Orthorhombic SrGaBi from first principles

The starting structure is a guess, made by putting other elements into a known structure and scaling its cell.

How was it computed?
Our DFT code relaxed the cell in r2SCAN, with our DFT code's soft PAW datasets, plane waves to 500 eV, Gaussian smearing of 0.1 eV. A copy was also relaxed with PBEsol (our DFT code), r2SCAN+SOC (our DFT code) and the machine-learned potential MACE-MPA-0.

Computing times, on virtual CPUs of a shared AMD EPYC server
Method | k-points | One run
r2SCAN (our DFT code) | 4×6×3 | 81 s on 1 CPU
r2SCAN (VASP) | 4×6×3 | not given
PBEsol (our DFT code) | 4×6×3 | 46 s on 1 CPU
r2SCAN+SOC (our DFT code) | 4×6×3 | 53 s on 4 CPUs
HSE06 (our DFT code) | 4×6×3 | 53 s on 6 CPUs
HISS+SOC (our DFT code) | 4×6×3 | 3.7 min on 16 CPUs
MACE-MPA-0 | n/a | under 1 s on 1 CPU
One run is the wall time to compute the 12-atom cell from scratch, at fixed geometry with those k-points, plus any analysis of its bands, orbitals and charges, which differs between methods.

The density of states is a broadened average over interpolated bands, and can be 20% or more from the value at the Fermi level itself.

Where are the atoms?
The crystal is orthorhombic, Pnma (No. 62), with a = 8.495 Å, b = 4.897 Å, c = 9.334 Å. Its sites are Ga 4c (0.496, 1/4, 0.059); Sr 4c (0.107, 1/4, 0.821); Bi 4c (0.172, 1/4, 0.176).

What does the calculation predict?
Property | Method and value
Formation energy (eV/atom) | r2SCAN gives −0.666, PBEsol gives −0.560, r2SCAN+SOC gives −0.658, MACE-MPA-0 gives −0.562
Volume per atom (Å³) | r2SCAN gives 32.36, PBEsol gives 31.27, r2SCAN+SOC gives 32.28, MACE-MPA-0 gives 32.46
Bulk modulus (GPa) | PBEsol gives 33, MACE-MPA-0 gives 32
Density of states within 0.4 eV of E_F (states/eV per atom) | r2SCAN gives 0.16, PBEsol gives 0.20, r2SCAN+SOC gives 0.20
Shear modulus (GPa) | PBEsol gives 15, MACE-MPA-0 gives 15
Debye temperature from elasticity (K) | PBEsol gives 160, MACE-MPA-0 gives 162
Highest phonon at Γ (cm⁻¹) | PBEsol gives 187, MACE-MPA-0 gives 162

It has no band gap in r2SCAN, and the states at the Fermi level are mainly Bi p, Ga p and Ga s. It has none in HSE06 or HISS+SOC either.

What is known of its stability?
At 0 K, PBEsol finds no imaginary vibration at the zone centre.